Relaxed surfaces of Cu3Rb3S7W2 (P21)

Miller indices refer to the conventional cell with roughly a = 24.1 Å, b = 5.5 Å, c = 6.4 Å, beta = 92.5°. A slab's termination, or an adsorbate's site, needn't be the most stable one. Unless it was free, the lattice is the bulk crystal's, which may come from another functional.

A (100) slab (6 Cu, 6 Rb, 14 S and 4 W atoms), relaxed in r2SCAN with the first 12 atoms held:
30
Lattice="5.4793 0 0 0 6.3574 0 0 0 36.7998" pbc="T T F"
Rb 1.37 2.075 13.544
S 4.11 3.784 14.318
Cu 0 5.115 15.282
Cu 2.74 5.115 15.282
S 1.37 0.088 16.246
Rb 4.11 1.797 17.02
Rb 1.371 5.004 19.238
S 4.11 3.268 19.987
Cu 0.004 1.953 20.975
Cu 2.736 1.955 20.976
S 1.37 0.651 21.972
Rb 4.11 5.283 22.614
Rb 1.361 4.939 7.971
S 4.101 3.26 8.606
Cu 2.736 1.943 9.595
Cu 5.466 1.943 9.595
S 1.362 0.613 10.561
Rb 4.102 5.253 11.349
S 3.216 0.514 25.733
S 0.477 2.099 25.726
S 3.215 3.686 25.736
S 0.478 5.279 25.733
W 1.387 0.515 27.291
W 4.134 2.098 27.295
W 1.385 3.685 27.295
W 4.128 5.28 27.297
S 3.215 0.512 28.856
S 0.478 2.099 28.859
S 3.216 3.688 28.855
S 0.478 5.28 28.855
